Relaxed structures: amorphous SiO2/HfO2 with an oxide layer of 75% Eu and 25% P

Each slab has the added oxide between SiO2 below and HfO2 above. Learned potentials melted, quenched and relaxed it. DFT then relaxed only its middle, for up to 12 steps.

A slab (Eu6Hf24O110P2Si24), relaxed in r2SCAN:
166
Lattice="10.5 0 0 0 10.5 0 0 0 30" pbc="T T F"
O 4.544 0.043 5.54
O 7.251 0.693 5.456
O 0.292 7.362 5.487
O 1.915 9.595 5.612
O 9.718 9.804 5.572
O 3.735 7.748 5.681
O 5.562 2.706 5.93
O 0.119 4.393 5.905
Si 5.759 1.071 6.093
Si 0.486 8.895 6.057
Si 3.477 9.357 6.062
Si 8.717 0.44 6.188
O 9.642 1.796 6.187
O 4.323 5.068 6.187
Si 0.344 5.976 6.384
Si 3.5 6.407 6.643
Si 5.507 4.121 6.802
Si 10.071 3.192 6.899
O 6.832 5.11 6.934
O 1.92 6.02 6.861
O 9.479 6.137 7.313
O 5.866 0.78 7.69
O 8.721 3.647 7.664
O 0.529 8.757 7.691
O 3.595 9.379 7.691
O 8.28 10.356 7.66
Si 8.234 5.179 7.801
O 0.654 3.058 8.115
O 4.152 6.838 8.07
O 6.113 8.684 8.076
O 5.189 3.599 8.31
Si 6.819 10.139 8.343
Si 4.563 8.34 8.495
O 0.574 0.648 8.687
Si 0.458 9.596 9.063
Si 0.477 2.148 9.409
O 7.919 5.174 9.368
Si 5.416 3.215 9.884
O 10.49 6.431 9.939
O 1.58 8.953 10.045
O 9.624 9.566 9.971
O 7.089 10.114 9.956
O 9.581 2.696 10.117
O 4.439 8.504 10.088
O 4.412 1.964 10.202
O 7.006 2.953 10.262
Si 8.392 3.841 10.267
O 1.715 2.394 10.424
O 8.128 7.649 10.804
Si 8.254 9.283 10.76
O 4.925 4.252 11.019
Si 9.376 6.502 10.986
Si 3.066 1.777 11.08
O 2.812 0.225 11.271
O 8.867 4.849 11.495
Si 1.946 9.416 11.532
Si 4.485 8.034 11.611
O 4.314 6.477 11.835
Si 5.096 5.172 12.331
O 5.79 8.687 12.317
O 8.397 9.898 12.305
O 3.081 8.526 12.351
O 3.241 2.263 12.624
O 9.759 6.89 12.576
O 0.74 9.473 12.586
O 6.57 5.483 12.792
Hf 9.671 8.694 13.549
O 4.396 4.617 13.743
Eu 8.441 5.441 13.706
Si 6.279 8.413 13.86
Eu 7.716 1.025 14.026
O 6.241 2.655 13.972
O 9.273 3.11 13.962
Si 2.675 1.848 14.089
O 1.288 2.79 14.132
O 7.761 7.76 14.056
O 2.422 0.335 14.505
O 5.014 7.577 14.46
Si 5.015 3.405 14.649
Eu 2.702 8.657 14.735
O 6.315 9.852 14.659
P 0.03 3.36 14.782
O 0.486 7.732 14.816
O 9.304 10.144 15.008
O 3.758 2.483 15.135
O 0.17 4.873 15.053
O 2.683 6.384 15.974
O 10.361 2.612 16.11
O 5.498 4.081 16.127
O 7.96 5.536 16.074
Eu 4.844 6.342 16.229
O 6.893 1.371 16.417
Hf 0.826 6.512 16.374
O 4.097 8.756 16.594
O 6.831 7.598 16.925
O 9.38 7.446 16.984
O 1.474 8.535 16.99
Eu 6.115 9.799 16.951
Eu 10.063 9.809 17.023
P 8.05 6.672 17.07
Hf 6.536 2.912 17.444
O 0.58 4.91 17.929
Hf 10.158 3.102 18.012
O 0.222 1.182 18.236
O 8.266 3.234 18.295
Hf 3.047 8.563 18.295
O 8.133 9.934 18.287
O 7.996 6.058 18.488
O 4.31 6.887 18.492
O 5.28 2.347 18.831
O 4.47 10.074 18.754
O 1.39 6.996 19.167
O 1.407 9.704 19.355
O 0.817 3.112 19.775
Hf 1.19 5.114 19.951
Hf 4.755 0.95 20.076
Hf 0.991 1.107 20.084
O 6.826 8.147 20.203
Hf 8.082 9.739 20.231
Hf 8.097 6.596 20.378
Hf 4.606 6.849 20.419
O 9.494 8.203 20.406
O 3.193 8.252 20.523
Hf 1.043 8.284 20.628
O 6.507 0.417 20.819
O 2.886 0.949 20.806
O 3.014 5.561 20.794
O 9.987 5.67 20.811
O 9.835 0.38 20.853
O 6.332 5.746 20.869
O 1.165 4.226 22.474
O 4.665 4.224 22.472
O 8.162 4.227 22.475
O 1.166 9.477 22.471
O 4.663 9.473 22.473
O 8.162 9.476 22.47
O 1.165 1.503 22.667
O 4.664 1.5 22.667
O 8.163 1.502 22.666
O 4.664 6.749 22.666
O 1.163 6.752 22.665
O 8.163 6.751 22.666
Hf 2.913 0.386 22.958
Hf 6.413 0.386 22.957
Hf 9.914 0.389 22.953
Hf 2.913 5.635 22.955
Hf 6.413 5.635 22.957
Hf 9.913 5.637 22.958
Hf 1.165 2.972 24.058
Hf 4.665 2.97 24.055
Hf 8.164 2.971 24.057
Hf 1.165 8.222 24.054
Hf 4.664 8.219 24.056
Hf 8.164 8.222 24.053
O 2.915 4.263 24.428
O 6.411 4.262 24.43
O 9.914 4.265 24.43
O 2.913 9.512 24.43
O 6.414 9.513 24.428
O 9.913 9.515 24.423
O 2.914 1.822 24.484
O 6.415 1.821 24.483
O 9.914 1.823 24.482
O 2.913 7.071 24.48
O 6.414 7.071 24.482
O 9.914 7.074 24.481

A slab (Eu6Hf24O110P2Si24), relaxed in r2SCAN:
166
Lattice="10.5 0 0 0 10.5 0 0 0 30" pbc="T T F"
O 6.674 5.241 5.433
O 9.338 4.465 5.574
O 5.724 2.921 5.677
O 8.583 6.984 5.662
O 5.652 0.36 5.807
O 0.932 2.723 5.95
O 3.814 4.537 5.888
O 0.122 8.522 5.905
O 7.84 9.416 5.901
O 1.144 0.239 6.148
Si 5.435 4.437 6.132
Si 8.158 5.497 6.063
O 5.369 8.294 6.053
O 3.397 1.702 6.24
O 3.029 6.829 6.269
Si 9.041 8.372 6.319
Si 5.002 1.686 6.423
Si 0.051 3.935 6.527
Si 6.322 9.556 6.467
Si 1.845 1.586 6.65
O 1.177 5.092 6.75
O 2.973 9.179 6.794
Si 1.333 9.261 6.751
Si 2.759 5.348 6.851
Si 4.019 7.942 6.885
O 5.596 4.886 7.694
O 8.157 5.403 7.69
O 9.838 3.473 7.922
O 8.956 8.503 7.941
O 5.412 1.902 7.968
O 6.14 9.698 8.085
O 1.737 1.59 8.27
O 4.577 7.365 8.321
O 0.969 8.95 8.308
O 3.217 5.222 8.433
Si 8.679 4.283 8.741
Si 4.744 5.787 8.747
O 9.903 0.354 9.003
Si 9.995 9.21 8.953
O 7.448 3.324 9.199
Si 6.243 2.247 9.308
Si 0.743 1.208 9.548
Si 6.342 9.877 9.684
O 6.965 0.881 9.858
O 9.254 5.202 9.889
O 5.03 2.776 10.228
O 0.391 2.621 10.296
O 5.239 5.681 10.261
O 7.225 8.674 10.374
O 9.738 8.661 10.413
O 4.999 9.952 10.593
O 1.446 0.332 10.762
Si 8.488 8.284 11.318
O 2.669 3.209 11.529
Si 9.394 5.222 11.457
Si 4.271 2.885 11.648
Si 1.046 3.26 11.657
O 0.526 4.92 11.682
Si 4.955 5.686 11.892
O 8.973 6.777 11.904
O 1.105 8.422 11.919
Si 1.648 9.924 12.146
Si 4.665 10.366 12.133
O 3.532 6.31 12.223
O 8.44 4.351 12.35
O 4.546 1.471 12.392
O 4.973 4.118 12.412
O 3.244 9.727 12.441
O 6.122 6.466 12.664
O 8.247 8.92 12.79
Eu 1.606 6.625 12.904
O 0.403 2.659 12.96
O 5.737 9.766 13.21
O 1.063 10.475 13.584
O 7.759 0.884 13.793
Eu 8.909 2.768 13.831
Si 7.287 9.877 13.759
Eu 7.726 6.507 13.96
O 0.563 5.466 14.689
O 0.87 7.841 14.936
O 8.083 4.716 15.004
O 7.277 8.94 15.146
Hf 1.143 9.947 15.498
P 0.548 6.55 15.741
O 9.552 0.045 15.843
O 3.003 9.553 15.919
O 9.605 2.93 15.972
O 9.546 6.658 16.236
Eu 5.03 9.5 16.616
O 1.206 1.145 16.722
Hf 8.814 4.548 16.828
O 1.46 6.248 16.91
Eu 8.609 8.863 16.89
Hf 9.797 1.447 17.219
O 7.023 5.418 17.319
O 0.488 8.937 17.314
O 6.299 7.782 17.5
O 6.044 0.663 17.557
O 8.381 3.01 18.257
O 10.295 4.682 18.275
P 6.846 6.576 18.288
O 8.643 0.118 18.482
O 3.523 10.041 18.546
Eu 2.181 1.447 18.658
O 3.167 6.966 18.723
O 8.269 7.052 18.718
Hf 1.884 8.634 18.686
O 2.76 3.624 18.823
Hf 6.868 1.754 18.936
Hf 1.67 5.383 18.897
O 5.671 3.326 19
O 0.09 1.927 19.203
O 5.954 6.119 19.421
O 0.706 7.213 19.463
O 0.982 10.093 19.737
Hf 9.624 3.57 20.073
O 5.637 8.651 20.199
Hf 9.644 0.032 20.262
Hf 4.229 3.38 20.255
Hf 4.399 7.082 20.311
Hf 4.545 10.221 20.349
Hf 9.537 6.778 20.357
O 5.806 1.216 20.476
O 0.558 4.929 20.553
O 3.218 1.64 20.707
O 8.504 1.746 20.713
O 8.42 5.112 20.732
O 3.433 5.215 20.743
O 8.892 8.69 20.736
O 3.093 8.639 20.785
O 4.391 3.397 22.39
O 9.642 3.411 22.397
O 4.398 6.892 22.398
O 9.65 6.916 22.407
O 4.397 10.393 22.395
O 9.648 10.402 22.4
O 1.862 3.4 22.583
O 7.114 3.406 22.59
O 1.868 6.902 22.595
O 7.12 6.905 22.602
O 1.867 10.4 22.592
O 7.117 10.401 22.596
Hf 2.978 1.651 22.872
Hf 8.227 1.655 22.877
Hf 2.982 5.149 22.874
Hf 8.232 5.155 22.886
Hf 2.983 8.65 22.879
Hf 8.236 8.655 22.891
Hf 0.394 3.403 23.98
Hf 5.64 3.399 23.979
Hf 0.4 6.905 23.99
Hf 5.645 6.897 23.987
Hf 0.394 10.404 23.985
Hf 5.643 10.398 23.983
O 4.343 1.65 24.349
O 1.538 1.654 24.402
O 6.785 1.651 24.402
O 9.594 1.662 24.351
O 1.544 5.149 24.401
O 4.347 5.142 24.352
O 6.79 5.148 24.411
O 9.601 5.159 24.36
O 4.348 8.646 24.356
O 1.543 8.655 24.407
O 6.79 8.651 24.413
O 9.6 8.663 24.371

A slab (Eu6Hf24O110P2Si24), relaxed in r2SCAN:
166
Lattice="10.5 0 0 0 10.5 0 0 0 29" pbc="T T F"
O 9.456 5.36 5.13
O 4.896 7.964 5.126
O 6.75 5.894 5.152
O 4.37 0.25 5.426
O 0.571 7.324 5.426
O 1.628 4.806 5.512
O 2.514 9.02 5.528
O 4.18 5.397 5.584
Si 5.356 6.507 5.745
O 6.089 2.103 5.893
O 3.513 2.834 5.871
Si 0.357 5.767 5.865
Si 4.083 9.208 5.85
O 0.042 10.028 5.88
Si 8.049 5.33 5.957
Si 1.043 8.726 6.087
Si 4.574 1.642 6.244
Si 3.06 4.377 6.185
O 7.927 3.803 6.465
O 8.487 1.21 6.662
Si 7.349 2.369 6.874
Si 9.803 0.37 7.084
O 8.207 6.273 7.277
O 5.62 6.753 7.328
O 4.476 9.098 7.431
O 0.142 5.611 7.486
O 1.114 8.47 7.679
O 4.504 1.344 7.849
O 0.369 1.413 7.789
O 2.906 4.525 7.808
O 9.441 9.755 8.213
Si 4.758 7.742 8.265
O 6.78 2.412 8.41
Si 9.351 6.058 8.391
O 3.315 7.041 8.431
Si 0.017 8.71 8.837
Si 2.989 5.576 9.042
Si 5.482 1.716 9.105
O 9.585 7.445 9.134
Si 0.411 1.717 9.411
O 9.393 5.007 9.63
O 0.769 3.243 9.682
O 5.458 7.825 9.697
O 5.834 0.373 9.945
O 1.653 5.577 9.97
O 9.503 1.314 10.138
O 4.273 5.394 10.08
O 1.581 0.874 10.183
O 4.945 2.755 10.231
O 0.807 8.937 10.2
Si 0.331 4.646 10.341
Si 4.999 6.697 10.779
Si 1.242 10.132 11.174
Si 6.158 0.125 11.527
O 6.294 6.372 11.643
O 3.733 7.304 11.632
Si 9.123 0.832 11.675
O 7.76 10.421 11.652
Si 5.16 2.911 11.848
O 0.272 4.709 11.948
O 2.538 9.698 12.038
O 5.249 9.394 12.064
O 10.467 10.466 12.134
O 6.388 3.89 12.301
O 5.619 1.419 12.392
Si 3.816 8.74 12.434
O 8.928 2.066 12.642
O 3.825 3.341 12.613
Eu 2.47 5.005 12.972
Si 6.401 5.393 12.969
O 0.266 7.599 13.369
O 7.888 5.634 13.636
O 1.318 3.212 13.723
Eu 9.494 3.797 13.693
O 5.05 5.66 13.815
O 3.579 8.39 13.956
Hf 9.249 7.212 14.4
O 7.863 8.743 14.354
O 1.654 0.825 14.615
Eu 1.429 9.076 14.685
O 6.201 0.017 15.008
P 1.401 2.28 14.964
Eu 4.821 1.766 15.211
O 2.19 5.737 15.161
O 10.091 5.526 15.374
O 10.488 2.528 15.546
P 6.991 9.321 15.471
Eu 4.25 6.822 15.583
O 2.639 2.739 15.78
O 6.151 3.2 15.777
O 10.05 8.33 15.819
O 6.042 8.164 15.923
Si 0.974 5.659 16.253
O 2.67 8.245 16.254
O 7.73 9.586 16.816
O 1.208 4.434 17.321
O 0.776 6.778 17.479
O 4.518 1.849 17.554
O 4.439 4.45 17.629
O 7.936 4.535 17.606
O 7.838 1.887 17.686
Eu 9.737 3.105 17.747
Hf 6.313 3.326 17.776
O 4.559 7.122 17.842
Hf 9.757 8.374 17.847
O 4.564 9.659 17.84
O 1.206 1.816 17.93
O 8.004 7.268 17.875
O 1.035 9.42 17.932
Hf 2.845 3.133 18.002
Hf 6.232 8.414 18.111
Hf 2.884 8.592 18.186
O 9.45 9.976 19.029
Hf 8.008 5.764 19.234
Hf 0.887 0.459 19.284
Hf 4.569 0.657 19.264
Hf 7.949 0.788 19.317
Hf 4.496 5.712 19.295
Hf 0.974 5.78 19.335
O 2.68 4.67 19.43
O 6.245 4.707 19.43
O 9.813 4.713 19.393
O 6.442 9.957 19.379
O 2.778 10.111 19.565
O 9.744 1.893 19.745
O 6.205 2.025 19.7
O 3.056 2.108 19.73
O 2.693 7.213 19.69
O 9.928 7.285 19.665
O 6.244 7.213 19.754
O 1.032 0.84 21.377
O 4.542 0.84 21.378
O 8.033 0.838 21.381
O 1.032 6.09 21.377
O 4.539 6.091 21.379
O 8.033 6.087 21.381
O 1.031 3.363 21.57
O 4.534 3.365 21.572
O 8.031 3.363 21.578
O 1.034 8.614 21.569
O 4.536 8.615 21.573
O 8.034 8.613 21.575
Hf 6.283 2.247 21.866
Hf 9.781 2.248 21.864
Hf 2.784 2.251 21.861
Hf 2.785 7.5 21.861
Hf 6.285 7.498 21.865
Hf 9.783 7.499 21.863
Hf 1.033 4.834 22.959
Hf 4.534 4.834 22.961
Hf 8.033 4.834 22.964
Hf 1.036 10.084 22.959
Hf 4.537 10.084 22.962
Hf 8.036 10.083 22.964
O 2.785 0.877 23.33
O 6.284 0.874 23.34
O 9.784 0.876 23.336
O 2.783 6.127 23.331
O 6.283 6.124 23.338
O 9.782 6.126 23.335
O 2.782 3.686 23.385
O 6.281 3.684 23.391
O 9.784 3.686 23.388
O 2.785 8.937 23.386
O 6.285 8.933 23.39
O 9.787 8.936 23.387

A slab (Eu6Hf24O110P2Si24), relaxed in r2SCAN:
166
Lattice="10.5 0 0 0 10.5 0 0 0 30" pbc="T T F"
O 3.771 7.743 5.406
O 9.585 5.311 5.509
O 9.465 2.635 5.632
O 9.933 0.17 5.684
O 1.26 6.575 5.683
O 5.697 9.625 5.686
O 1.648 9.165 5.784
O 7.476 1.032 6.047
Si 2.315 7.725 6.102
O 9.752 8.157 6.062
Si 10.224 6.617 6.247
O 6.062 6.858 6.177
Si 5.131 8.196 6.193
Si 9.016 1.282 6.4
O 4.958 1.707 6.383
Si 9.757 3.975 6.437
Si 0.182 9.459 6.4
Si 6.038 0.501 6.509
O 5.662 4.224 6.751
O 0.708 3.971 7.154
Si 4.71 3.021 7.321
O 3.136 3.356 7.349
Si 5.891 5.716 7.351
O 8.655 4.036 7.626
O 2.402 7.455 7.712
O 9.818 6.382 7.819
O 4.741 8.423 7.763
O 9.345 1.273 8.021
O 0.458 9.829 7.976
O 6.136 0.165 8.069
Si 1.774 3.389 8.22
O 4.539 5.926 8.243
O 7.151 5.95 8.34
Si 8.667 5.42 8.46
Si 3.788 7.325 8.519
O 1.317 1.88 8.65
Si 0.189 0.711 8.809
O 5.104 2.772 8.865
O 2.108 4.444 9.431
Si 5.905 0.05 9.622
O 4.273 10.495 9.819
O 9.1 5.252 10.006
O 3.186 7.049 10.008
O 10.238 0.347 10.273
O 6.502 1.376 10.423
Si 5.433 2.663 10.449
O 6.5 9.226 10.448
Si 2.359 5.68 10.475
O 9.473 7.728 10.873
O 5.755 4.169 10.998
O 0.953 6.026 11.111
Si 9.796 6.18 11.185
Si 3.828 0.366 11.337
O 4.288 1.967 11.464
O 2.238 0.337 11.611
Eu 9.149 9.627 11.646
O 3.407 5.141 11.656
O 5.482 6.962 11.697
Si 5.788 8.568 11.815
Si 5.048 5.353 11.938
O 4.598 9.649 12.174
O 9.356 5.708 12.636
O 0.066 0.248 12.962
P 1.525 0.537 13.03
O 6.96 8.846 12.953
O 1.888 1.904 13.522
O 5.152 4.912 13.463
O 2.219 9.878 13.789
Eu 2.975 3.873 13.914
O 9.159 8.374 13.959
P 7.691 8.35 14.327
O 1.52 5.684 14.639
Eu 9.783 5.838 14.734
O 7.176 6.973 14.661
O 9.691 3.602 14.845
O 4.117 2.423 15.129
O 3.095 7.796 15.111
Si 2.541 9.306 15.306
O 7.445 9.488 15.346
Eu 5.918 5.191 15.636
O 7.123 3.082 15.686
O 3.698 5.133 15.658
Si 2.609 6.333 15.688
O 3.722 10.312 15.818
Si 8.716 3.33 16.076
O 1.235 9.405 16.199
Si 3.676 1.395 16.267
Eu 6.928 0.95 16.451
O 9.223 7.3 16.654
O 8.73 4.764 16.881
Eu 9.734 9.336 16.874
O 2.292 1.725 17.041
O 8.966 1.941 16.978
O 5.342 6.751 17.021
O 2.025 6.555 17.169
O 4.952 1.351 17.358
Hf 8.681 6.247 18.267
O 7.967 10.45 18.269
O 6.861 5.256 18.581
O 0.097 8.439 18.792
Hf 1.786 1.961 18.923
O 0.056 3.086 18.89
O 3.564 3.166 18.93
O 0.06 5.814 18.869
Hf 5.54 6.882 18.889
O 7.317 7.84 18.888
Hf 1.628 7.122 18.967
O 3.63 7.894 19.041
O 6.978 2.488 19.052
O 0.314 0.562 19.174
Hf 8.952 1.661 19.153
Hf 5.034 1.741 19.327
O 3.171 0.611 19.68
O 5.581 -0.001 20.09
Hf 7.032 4.197 20.302
O 5.155 5.434 20.33
O 8.673 5.377 20.324
Hf 7.297 9.354 20.255
Hf 0.007 4.436 20.373
O 1.982 5.62 20.354
Hf 3.797 9.325 20.422
Hf 3.504 4.363 20.52
Hf 10.438 9.518 20.479
O 8.754 0.255 20.635
O 8.864 2.959 20.839
O 1.825 8.534 20.815
O 1.807 2.995 20.869
O 5.269 2.952 20.943
O 5.486 8.181 20.872
O 8.932 8.254 20.945
O 0.111 4.161 22.528
O 3.617 4.16 22.522
O 7.115 4.161 22.525
O 0.116 9.412 22.538
O 3.618 9.413 22.538
O 7.12 9.415 22.539
O 0.115 1.634 22.725
O 3.616 1.633 22.724
O 7.116 1.634 22.732
O 0.117 6.886 22.726
O 3.617 6.886 22.721
O 7.117 6.889 22.726
Hf 5.366 2.749 23.01
Hf 1.866 2.75 23.008
Hf 8.865 2.752 23.014
Hf 1.867 8.003 23.019
Hf 5.367 8.004 23.018
Hf 8.867 8.004 23.02
Hf 0.116 0.168 24.121
Hf 3.615 0.167 24.121
Hf 7.116 0.166 24.125
Hf 0.116 5.415 24.112
Hf 3.616 5.413 24.106
Hf 7.114 5.413 24.11
O 1.866 1.317 24.542
O 5.363 1.315 24.546
O 8.867 1.317 24.546
O 1.867 4.122 24.477
O 5.365 4.119 24.479
O 8.862 4.121 24.485
O 1.868 6.562 24.539
O 5.364 6.561 24.539
O 8.866 6.562 24.54
O 1.866 9.374 24.492
O 5.367 9.371 24.494
O 8.869 9.373 24.495

A slab (Eu6Hf24O110P2Si24), relaxed in r2SCAN:
166
Lattice="10.5 0 0 0 10.5 0 0 0 30" pbc="T T F"
O 0.125 0.099 5.43
O 0.422 7.996 5.487
O 2.744 9.601 5.637
O 8.546 9.056 5.734
O 8.246 1.367 5.854
Si 1.164 9.407 5.896
O 7.656 3.997 6.039
O 8.871 6.288 5.997
Si 9.131 0.048 6.137
Si 9.46 7.758 6.217
O 4.395 0.877 6.587
O 6.388 6.367 6.574
O 4.925 8.612 6.652
Si 7.792 2.586 6.844
Si 7.702 5.45 6.773
Si 3.871 9.848 6.822
O 3.899 6.18 7.294
Si 5.206 7.167 7.335
O 3.931 3.467 7.398
O 6.352 2.299 7.498
O 1.158 9.436 7.507
Si 4.771 2.083 7.63
O 9.299 10.493 7.766
O 9.624 7.905 7.853
O 8.867 2.793 8.055
Si 3.706 4.853 8.23
Si 10.282 9.322 8.314
O 7.91 5.144 8.379
O 3.472 9.816 8.409
O 2.251 5.004 8.929
O 5.641 7.363 8.9
O 4.45 1.598 9.143
Si 8.786 3.986 9.166
O 10.276 4.503 9.391
O 4.833 4.943 9.416
Si 3.571 0.325 9.653
O 10.458 9.536 9.893
O 2.032 0.705 9.998
Si 1.198 4.698 10.069
Si 5.45 6.28 10.126
O 8.118 3.727 10.629
O 1.633 3.343 10.831
O 4.333 10.203 10.935
Si 0.975 10.334 10.883
O 6.777 5.944 10.966
O 1.142 5.938 11.14
O 4.429 6.724 11.346
Si 7.811 4.946 11.71
O 0.149 0.932 11.81
O 1.734 9.33 11.828
O 3.787 2.033 11.904
O 9.151 5.84 11.865
Si 2.629 3.104 12.073
Si 4.585 0.63 12.259
O 6.142 0.957 12.414
O 3.346 4.506 12.354
Si 0.137 6.081 12.392
Si 3.845 5.994 12.659
O 7.358 4.359 13.139
O 0.228 7.487 13.216
Si 0.44 1.498 13.293
O 1.667 2.62 13.319
O 0.491 4.94 13.517
O 3.881 0.029 13.591
O 2.826 6.82 13.553
Eu 7.261 2.143 13.706
Eu 2.238 8.928 13.841
O 4.905 5.67 13.947
O 9.547 1.845 14.053
O 1.129 0.449 14.321
O 8.564 7.243 14.586
Si 10.083 7.607 14.732
O 5.296 2.403 14.979
Si 0.908 4.963 15.066
O 7.388 0.344 15.243
Si 3.958 5.537 15.323
Eu 6.818 6.373 15.284
O 2.528 4.764 15.365
O 0.085 8.96 15.351
Eu 3.014 1.159 15.51
O 0.414 6.458 15.648
O 6.169 8.568 15.662
Eu 9.983 0.472 15.99
O 3.179 9.545 16.05
O 10.498 4.117 16.084
O 5.147 4.611 16.143
O 4.151 6.871 16.171
P 6.918 9.803 16.231
P 5.295 3.049 16.367
O 1.183 1.485 16.858
O 4.022 2.614 17.049
O 6.612 2.777 17.08
O 8.158 9.428 17.058
O 7.904 6.023 17.172
Hf 4.355 8.556 17.2
O 5.875 10.253 17.321
Hf 9.849 5.493 17.467
O 0.234 7.031 18.467
Eu 2.091 2.561 18.62
O 5.908 7.841 18.596
O 0.716 4.565 18.734
O 3.26 7.746 18.741
O 3.31 0.717 18.764
O 8.319 0.93 18.895
O 8.718 4.357 18.853
O 3.292 4.628 18.906
Hf 7.28 2.772 19.137
O 6.125 4.455 19.09
Hf 7.297 9.552 19.094
O 8.364 7.885 19.202
Hf 1.987 6.142 19.295
Hf 7.14 6.199 19.265
O 5.691 2.257 20.131
O 0.359 2.409 20.195
O 0.239 9.625 20.154
O 5.635 9.756 20.186
Hf 4.239 0.783 20.414
Hf 4.56 4.37 20.405
Hf 9.93 7.818 20.414
Hf 4.494 7.97 20.426
Hf 9.713 0.769 20.48
Hf 9.966 4.283 20.489
O 5.677 6.281 20.658
O 0.58 6.108 20.799
O 3.254 2.679 20.86
O 8.409 2.734 20.89
O 8.482 5.995 20.857
O 3.208 6.189 20.918
O 8.29 9.729 20.921
O 3.249 9.527 20.995
O 4.351 0.873 22.537
O 9.604 0.874 22.549
O 4.352 4.38 22.542
O 9.603 4.376 22.55
O 4.351 7.872 22.539
O 9.604 7.871 22.549
O 1.825 0.873 22.735
O 7.076 0.874 22.739
O 1.822 4.376 22.729
O 7.077 4.375 22.739
O 1.821 7.87 22.735
O 7.076 7.874 22.741
Hf 2.941 2.625 23.017
Hf 8.194 2.624 23.029
Hf 2.942 6.124 23.021
Hf 8.194 6.126 23.033
Hf 2.939 9.622 23.019
Hf 8.192 9.624 23.031
Hf 0.359 0.872 24.13
Hf 5.602 0.873 24.123
Hf 0.36 4.373 24.13
Hf 5.606 4.374 24.127
Hf 0.357 7.871 24.133
Hf 5.601 7.873 24.127
O 1.506 2.626 24.546
O 4.309 2.625 24.491
O 9.563 2.624 24.504
O 4.308 6.132 24.5
O 9.561 6.129 24.509
O 4.308 9.625 24.492
O 9.565 9.625 24.502
O 6.75 2.624 24.55
O 1.506 6.119 24.553
O 6.749 6.122 24.555
O 1.507 9.62 24.552
O 6.75 9.624 24.555
